Relaxed surfaces of Nd4As3Se (I4/mmm)

Miller indices refer to the conventional cell with roughly a = 6.0 Å, c = 12.1 Å. A slab's termination, or an adsorbate's site, needn't be the most stable one. Unless it was free, the lattice is the bulk crystal's, which may come from another functional.

A (001) slab (9 As, 12 Nd and 3 Se atoms), relaxed in r2SCAN+rVV10 with the first 8 atoms held:
24
Lattice="5.9948 0 0 0 5.9948 0 0 0 30.553" pbc="T T F"
Nd 0 0 13.849
As 2.997 0 13.802
As 0 2.997 13.802
Nd 2.997 2.997 13.754
As 0 0 16.799
Nd 2.997 0 16.799
Nd 0 2.997 16.799
Se 2.997 2.997 16.799
As 2.997 0 7.785
As 0 2.997 7.785
Nd 0 0 7.868
Nd 2.997 2.997 7.915
Se 0 0 10.792
Nd 2.997 0 10.817
Nd 0 2.997 10.817
As 2.997 2.997 10.799
Nd 0 0 19.736
As 2.997 0 19.796
As 0 2.997 19.796
Nd 2.997 2.997 19.827
Nd 2.997 0 22.644
Nd 0 2.997 22.644
Se 0 0 22.869
As 2.997 2.997 22.882

A (301) slab (36 As, 48 Nd and 12 Se atoms), relaxed in r2SCAN+rVV10:
96
Lattice="5.9948 0 0 0 36.4622 0 0 0 27.3464" pbc="T T F"
Se 2.997 0.631 7.648
Nd 0 0.778 7.902
As 0 3.544 8.189
As 2.997 21.861 8.155
Nd 0 21.947 8.318
Nd 2.997 3.554 8.404
As 2.997 6.461 8.7
As 0 24.741 8.713
Nd 2.997 24.702 8.831
Nd 0 6.471 8.852
As 0 9.408 9.177
As 2.997 27.668 9.184
Nd 2.997 9.319 9.373
Nd 0 27.586 9.378
Se 2.997 12.327 9.665
Se 0 30.578 9.7
Nd 0 12.29 9.889
Nd 2.997 30.536 9.924
As 0 15.248 10.176
As 2.997 33.469 10.211
Nd 2.997 15.264 10.387
Nd 0 33.46 10.436
As 0 36.441 10.642
Nd 2.997 36.421 10.611
As 2.997 18.152 10.699
Nd 0 18.112 10.837
Nd 2.997 21.074 11.032
As 0 21.153 11.102
Nd 0 2.935 11.215
As 2.997 2.96 11.205
Se 0 5.924 11.697
Nd 2.997 5.924 11.711
Se 2.997 24.139 11.675
Nd 0 24.153 11.701
Nd 0 8.912 12.206
As 2.997 8.869 12.205
As 0 27.1 12.207
Nd 2.997 27.15 12.21
As 0 11.821 12.707
Nd 2.997 11.819 12.704
Nd 0 30.059 12.741
As 2.997 30.062 12.74
Nd 0 14.73 13.202
As 2.997 14.774 13.213
Nd 2.997 32.974 13.233
As 0 33.017 13.272
Se 2.997 35.985 13.63
Se 0 17.722 13.716
Nd 2.997 17.724 13.693
Nd 0 35.983 13.653
As 0 2.472 14.133
Nd 2.997 2.516 14.144
Nd 0 20.734 14.114
As 2.997 20.691 14.075
Nd 0 5.426 14.643
As 2.997 5.425 14.639
As 0 23.646 14.607
Nd 2.997 23.648 14.605
Nd 2.997 8.334 15.141
As 0 8.376 15.142
Nd 0 26.557 15.137
As 2.997 26.608 15.139
Nd 0 11.321 15.636
Se 2.997 11.321 15.65
Nd 2.997 29.555 15.645
Se 0 29.568 15.671
As 0 14.285 16.141
Nd 2.997 14.311 16.132
As 2.997 32.554 16.245
Nd 0 32.633 16.314
Nd 2.997 35.595 16.509
As 0 35.556 16.647
Nd 0 17.287 16.736
As 2.997 17.267 16.704
Nd 2.997 20.247 16.911
Nd 0 1.981 16.959
As 0 20.239 17.136
As 2.997 1.997 17.171
Nd 0 23.171 17.422
Nd 2.997 4.955 17.458
Se 2.997 23.129 17.646
Se 0 4.919 17.682
Nd 0 7.927 17.973
Nd 2.997 26.122 17.968
As 2.997 7.838 18.169
As 0 26.039 18.163
Nd 2.997 10.775 18.494
Nd 0 29.006 18.516
As 0 10.785 18.646
As 2.997 28.967 18.634
Nd 0 13.691 18.942
Nd 2.997 31.761 19.028
As 2.997 13.702 19.157
As 0 31.847 19.191
Nd 2.997 16.468 19.444
Se 0 16.614 19.699

A (301) slab (18 As, 24 Nd and 6 Se atoms), relaxed in r2SCAN+rVV10 with the first 20 atoms held:
48
Lattice="5.9948 0 0 -2.9974 18.2311 0 0 0 26.8537" pbc="T T F"
Nd 0 11.333 11.209
Se 2.997 11.333 11.209
As 0 14.289 11.702
Nd 2.997 14.336 11.71
Nd 0 17.245 12.195
As 2.997 17.245 12.195
Nd 0 1.924 12.68
As 2.997 1.971 12.688
Se 0 4.927 13.18
Nd 2.997 4.927 13.18
Nd 0 7.93 13.681
As 2.997 7.884 13.673
As 0 10.84 14.166
Nd 2.997 10.84 14.166
Nd 0 13.75 14.651
As 2.997 13.796 14.659
Se 0 16.753 15.152
Nd 2.997 16.753 15.152
As 0 1.478 15.644
Nd 2.997 1.524 15.652
As 2.997 9.033 7.705
Nd 0 9.119 7.858
As 0 11.913 8.229
Nd 2.997 11.877 8.353
As 2.997 14.845 8.684
Nd 0 14.768 8.876
Se 0 17.763 9.156
Nd 2.998 17.726 9.378
As 0 2.454 9.657
Nd 2.998 2.47 9.871
As 2.998 5.361 10.199
Nd 0 5.321 10.32
Nd 2.998 8.274 10.589
As 0 8.349 10.652
Nd -0.001 4.484 16.23
As 2.997 4.47 16.203
Nd 2.997 7.442 16.49
As 0 7.437 16.695
Nd 0 10.385 16.981
Se 2.997 10.344 17.205
Nd 2.997 13.363 17.494
As 0 13.268 17.687
Nd 0 16.21 17.994
As 2.997 16.218 18.156
Nd 0 0.898 18.448
As 2.997 0.905 18.666
Nd 2.998 3.672 18.946
Se 0 3.821 19.199

A (101) slab (9 As, 12 Nd and 3 Se atoms), relaxed in r2SCAN+rVV10 with the first 8 atoms held:
24
Lattice="5.9948 0 0 -2.9974 6.702 0 0 0 30.265" pbc="T T F"
Nd 0 5.403 13.143
As 2.997 5.361 13.122
Nd 0 1.34 14.462
As 2.997 1.34 14.462
As 0 4.02 15.803
Nd 2.997 3.978 15.782
Se -2.997 6.701 17.143
Nd 0 6.701 17.143
As 0 1.423 7.75
Nd 2.997 1.455 7.921
As 2.997 3.979 9.117
Nd 0 3.917 9.193
Nd 2.997 6.634 10.343
As 0 6.689 10.391
Se 0 2.665 11.795
Nd 2.997 2.679 11.835
Nd 0 2.724 18.454
As 2.997 2.687 18.461
As 0 5.374 19.868
Nd 2.997 5.376 19.863
Nd 2.997 1.416 20.998
As 0 1.336 21.201
Nd 0 3.884 22.277
Se 2.997 3.952 22.571

A (105) slab (30 As, 40 Nd and 10 Se atoms), relaxed in r2SCAN+rVV10:
80
Lattice="5.9948 0 0 0 32.2826 0 0 0 26.6513" pbc="T T F"
Se 2.997 2.656 7.671
Nd 0 2.57 7.956
As 0 9.369 8.293
As 2.997 25.499 8.275
Nd 2.997 9.297 8.472
Nd 0 25.412 8.45
As 2.997 16.005 8.797
As 0 32.207 8.83
Nd 0 16.02 9.038
Nd 2.997 0.037 9.062
As 2.997 6.665 9.423
As 0 22.779 9.42
Nd 2.997 22.836 9.525
Nd 0 6.763 9.553
Se 0 13.361 9.979
Se 2.997 29.525 9.958
Nd 2.997 13.451 10.158
Nd 0 29.596 10.164
As 0 3.887 10.471
Nd 2.997 3.908 10.495
As 2.997 20.086 10.534
Nd 0 20.145 10.692
Nd 0 10.565 11.019
As 2.997 10.575 11.044
As 0 26.721 11.019
Nd 2.997 26.74 10.967
Nd 2.997 17.282 11.509
As 0 17.268 11.605
Nd 0 1.096 11.665
As 2.997 1.12 11.686
Nd 2.997 7.782 12.243
Nd 0 23.935 12.237
Se 2.997 23.949 12.215
Se 0 7.81 12.268
Nd 0 14.502 12.836
As 2.997 14.499 12.814
As 0 30.628 12.831
Nd 2.997 30.641 12.838
Nd 0 5 13.307
As 2.997 4.984 13.275
Nd 2.997 21.159 13.344
As 0 21.176 13.376
As 0 11.661 13.837
Nd 2.997 11.658 13.815
Nd 0 27.801 13.814
As 2.997 27.814 13.821
Se 0 2.211 14.436
Nd 2.997 2.224 14.414
Se 2.997 18.35 14.384
Nd 0 18.378 14.408
As 2.997 8.892 15.047
As 0 25.039 14.965
Nd 2.997 25.063 14.986
Nd 0 8.877 15.142
As 0 15.585 15.608
Nd 2.997 15.595 15.633
As 2.997 31.722 15.633
Nd 0 31.702 15.684
Nd 2.997 6.015 15.959
As 0 6.073 16.118
Nd 0 22.251 16.156
As 2.997 22.273 16.18
Nd 0 12.709 16.493
Nd 2.997 28.846 16.487
Se 2.997 12.799 16.672
Se 0 28.917 16.693
Nd 0 3.323 17.126
Nd 2.997 19.397 17.098
As 2.997 3.381 17.231
As 0 19.494 17.228
Nd 2.997 10.14 17.613
Nd 0 26.123 17.589
As 2.997 26.235 17.821
As 0 10.154 17.854
Nd 2.997 0.748 18.201
Nd 0 16.863 18.18
As 0 0.661 18.376
As 2.997 16.791 18.358
Nd 2.997 23.589 18.695
Se 0 23.504 18.98

A (105) slab (15 As, 20 Nd and 5 Se atoms), relaxed in r2SCAN+rVV10 with the first 16 atoms held:
40
Lattice="5.9948 0 0 -2.9974 16.1413 0 0 0 26.0947" pbc="T T F"
Nd 0 10.575 11.099
As 2.997 10.575 11.099
Nd 0 1.096 11.612
As 2.997 1.113 11.656
Se 0 7.792 12.213
Nd 2.997 7.792 12.213
Nd 0 14.489 12.813
As 2.997 14.471 12.769
Nd 0 5.009 13.326
As 2.997 5.009 13.326
Nd 2.997 11.671 13.838
As 0 11.688 13.882
Se 0 2.226 14.439
Nd 2.997 2.226 14.439
Nd 0 8.923 15.039
As 2.997 8.905 14.995
Se 2.998 2.655 7.679
Nd 0.001 2.566 7.955
As 0.001 9.406 8.329
Nd 2.998 9.325 8.506
As 2.998 16.045 8.797
Nd 2.998 0.016 9.04
As 2.997 6.669 9.398
Nd 0 6.766 9.512
Se 0 13.354 9.963
Nd 2.998 13.419 10.136
As 0 3.899 10.468
Nd 2.997 3.914 10.512
As 0 15.584 15.62
Nd 2.997 15.605 15.642
Nd 2.997 6.052 15.979
As 0 6.113 16.108
Nd 0 12.718 16.532
Se 2.997 12.808 16.701
Nd 0 3.351 17.127
As 2.997 3.403 17.238
Nd 2.997 10.124 17.578
As -0.001 10.128 17.808
Nd 2.997 0.758 18.19
As 0 0.671 18.347

A (101) slab (18 As, 24 Nd and 6 Se atoms), relaxed in r2SCAN+rVV10:
48
Lattice="5.9948 0 0 0 13.4039 0 0 0 31.6055" pbc="T T F"
Se 2.997 1.482 7.68
Nd 0 1.537 7.973
As 2.997 10.745 9.04
As 0 4.07 9.092
Nd 2.997 4.012 9.295
Nd 0 10.78 9.261
Nd 2.997 13.375 10.346
As 0 0.014 10.393
As 2.997 6.654 10.445
Nd 0 6.611 10.574
Nd 2.997 9.321 11.673
As 0 9.378 11.741
Nd 0 2.639 11.829
As 2.997 2.66 11.807
Nd 0 12.07 13.127
Se 2.997 12.075 13.08
Se 0 5.352 13.169
Nd 2.997 5.358 13.177
As 2.997 8.056 14.44
As 0 1.335 14.463
Nd 2.997 1.366 14.496
Nd 0 8.085 14.493
Nd 2.997 10.742 15.748
As 2.997 4.01 15.822
As 0 10.734 15.783
Nd 0 4.002 15.858
As 2.997 0.005 17.143
Nd 2.997 6.658 17.112
Nd 0 13.377 17.109
As 0 6.688 17.165
Nd 0 9.386 18.428
Se 2.997 9.392 18.436
Se 0 2.669 18.526
Nd 2.997 2.674 18.478
As 0 12.083 19.799
Nd 2.997 12.105 19.776
Nd 0 5.422 19.933
As 2.997 5.366 19.865
Nd 2.997 8.133 21.032
As 2.997 1.325 21.213
As 0 8.089 21.16
Nd 0 1.369 21.259
Nd 2.997 3.963 22.345
Nd 0 10.731 22.311
As 2.997 10.674 22.514
As 0 3.999 22.565
Nd 2.997 13.207 23.633
Se 0 13.262 23.926
